Relaxed structures from a DFT study of Ru (P63/mmc); in shear on (10-10) along [-12-10]

They can include metastable forms, forms that only their symmetry keeps from distorting, and reference structures, such as a clean host or a free molecule. Many lattices were held, and may come from another functional.

The crystal (Ru), relaxed in r2SCAN with its shear strain held at 1.4% and its other strains free:
{"group": "P2_1/m", "cell": {"a": 2.688, "b": 4.26, "c": 2.704, "beta": 119.39}, "sites": [["Ru", "2e", 0.1667, 0.25, 0.8324]]}

The crystal (Ru), relaxed in r2SCAN with its shear strain held at 3.5% and its other strains free:
{"group": "P2_1/m", "cell": {"a": 2.667, "b": 4.259, "c": 2.703, "beta": 118.43}, "sites": [["Ru", "2e", 0.1669, 0.25, 0.3311]]}

The crystal (Ru), relaxed in r2SCAN with its shear strain held at 7% and its other strains free:
{"group": "P2_1/m", "cell": {"a": 2.637, "b": 4.254, "c": 2.701, "beta": 116.74}, "sites": [["Ru", "2e", 0.1677, 0.25, 0.8291]]}

The crystal (Ru), relaxed in r2SCAN with its shear strain held at 10.5% and its other strains free:
{"group": "P2_1/m", "cell": {"a": 2.616, "b": 4.246, "c": 2.698, "beta": 114.94}, "sites": [["Ru", "2e", 0.3309, 0.75, 0.6727]]}

The crystal (Ru), relaxed in r2SCAN with its shear strain held at 14% and its other strains free:
{"group": "P2_1/m", "cell": {"a": 2.603, "b": 4.232, "c": 2.694, "beta": 113.05}, "sites": [["Ru", "2e", 0.171, 0.25, 0.3256]]}

The crystal (Ru), relaxed in r2SCAN with its shear strain held at 21% and its other strains free:
{"group": "P2_1/m", "cell": {"a": 2.607, "b": 4.172, "c": 2.688, "beta": 109.08}, "sites": [["Ru", "2e", 0.1775, 0.25, 0.8213]]}

The crystal (Ru), relaxed in r2SCAN with its shear strain held at 19.25% and its other strains free:
{"group": "P2_1/m", "cell": {"a": 2.602, "b": 4.193, "c": 2.689, "beta": 110.09}, "sites": [["Ru", "2e", 0.1754, 0.25, 0.8226]]}

The crystal (Ru), relaxed in r2SCAN with its shear strain held at 17.5% and its other strains free:
{"group": "P2_1/m", "cell": {"a": 2.599, "b": 4.209, "c": 2.691, "beta": 111.09}, "sites": [["Ru", "2e", 0.3263, 0.75, 0.6763]]}

The crystal (Ru), relaxed in PBEsol with its shear strain held at 1.4% and its other strains free:
{"group": "P2_1/m", "cell": {"a": 2.676, "b": 4.247, "c": 2.692, "beta": 119.39}, "sites": [["Ru", "2e", 0.1667, 0.25, 0.3324]]}

The crystal (Ru), relaxed in PBEsol with its shear strain held at 3.5% and its other strains free:
{"group": "P2_1/m", "cell": {"a": 2.655, "b": 4.245, "c": 2.691, "beta": 118.43}, "sites": [["Ru", "2e", 0.3331, 0.75, 0.669]]}

The crystal (Ru), relaxed in PBEsol with its shear strain held at 7% and its other strains free:
{"group": "P2_1/m", "cell": {"a": 2.626, "b": 4.24, "c": 2.689, "beta": 116.74}, "sites": [["Ru", "2e", 0.3323, 0.75, 0.6708]]}

The crystal (Ru), relaxed in PBEsol with its shear strain held at 10.5% and its other strains free:
{"group": "P2_1/m", "cell": {"a": 2.604, "b": 4.232, "c": 2.685, "beta": 114.94}, "sites": [["Ru", "2e", 0.1691, 0.25, 0.3271]]}

The crystal (Ru), relaxed in PBEsol with its shear strain held at 14% and its other strains free:
{"group": "P2_1/m", "cell": {"a": 2.591, "b": 4.218, "c": 2.681, "beta": 113.04}, "sites": [["Ru", "2e", 0.1711, 0.25, 0.3253]]}

The crystal (Ru), relaxed in PBEsol with its shear strain held at 21% and its other strains free:
{"group": "P2_1/m", "cell": {"a": 2.595, "b": 4.159, "c": 2.674, "beta": 109.07}, "sites": [["Ru", "2e", 0.3223, 0.75, 0.6792]]}

The crystal (Ru), relaxed in PBEsol with its shear strain held at 19.25% and its other strains free:
{"group": "P2_1/m", "cell": {"a": 2.589, "b": 4.18, "c": 2.676, "beta": 110.08}, "sites": [["Ru", "2e", 0.1756, 0.25, 0.3222]]}

The crystal (Ru), relaxed in PBEsol with its shear strain held at 17.5% and its other strains free:
{"group": "P2_1/m", "cell": {"a": 2.588, "b": 4.196, "c": 2.677, "beta": 111.08}, "sites": [["Ru", "2e", 0.3262, 0.75, 0.6767]]}

The crystal (Ru), relaxed in PBEsol with its shear strain held at 15.75% and its other strains free:
{"group": "P2_1/m", "cell": {"a": 2.588, "b": 4.209, "c": 2.679, "beta": 112.07}, "sites": [["Ru", "2e", 0.1724, 0.25, 0.3244]]}

The crystal (Ru), relaxed in RPBE with its shear strain held at 1.4% and its other strains free:
{"group": "P2_1/m", "cell": {"a": 2.719, "b": 4.311, "c": 2.735, "beta": 119.39}, "sites": [["Ru", "2e", 0.1667, 0.25, 0.3324]]}

The crystal (Ru), relaxed in RPBE with its shear strain held at 3.5% and its other strains free:
{"group": "P2_1/m", "cell": {"a": 2.697, "b": 4.309, "c": 2.734, "beta": 118.43}, "sites": [["Ru", "2e", 0.1669, 0.25, 0.8312]]}

The crystal (Ru), relaxed in RPBE with its shear strain held at 7% and its other strains free:
{"group": "P2_1/m", "cell": {"a": 2.668, "b": 4.305, "c": 2.732, "beta": 116.74}, "sites": [["Ru", "2e", 0.1676, 0.25, 0.8293]]}

The crystal (Ru), relaxed in RPBE with its shear strain held at 10.5% and its other strains free:
{"group": "P2_1/m", "cell": {"a": 2.646, "b": 4.296, "c": 2.729, "beta": 114.94}, "sites": [["Ru", "2e", 0.169, 0.25, 0.3275]]}

The crystal (Ru), relaxed in RPBE with its shear strain held at 14% and its other strains free:
{"group": "P2_1/m", "cell": {"a": 2.633, "b": 4.282, "c": 2.725, "beta": 113.05}, "sites": [["Ru", "2e", 0.171, 0.25, 0.3259]]}

The crystal (Ru), relaxed in RPBE with its shear strain held at 21% and its other strains free:
{"group": "P2_1/m", "cell": {"a": 2.639, "b": 4.22, "c": 2.719, "beta": 109.07}, "sites": [["Ru", "2e", 0.1773, 0.25, 0.3216]]}

The crystal (Ru), relaxed in RPBE with its shear strain held at 19.25% and its other strains free:
{"group": "P2_1/m", "cell": {"a": 2.633, "b": 4.242, "c": 2.72, "beta": 110.08}, "sites": [["Ru", "2e", 0.1753, 0.25, 0.3229]]}

The crystal (Ru), relaxed in RPBE with its shear strain held at 17.5% and its other strains free:
{"group": "P2_1/m", "cell": {"a": 2.63, "b": 4.259, "c": 2.722, "beta": 111.09}, "sites": [["Ru", "2e", 0.1737, 0.25, 0.824]]}

The crystal (Ru), relaxed in RPBE with its shear strain held at 15.75% and its other strains free:
{"group": "P2_1/m", "cell": {"a": 2.631, "b": 4.272, "c": 2.723, "beta": 112.08}, "sites": [["Ru", "2e", 0.1722, 0.25, 0.825]]}
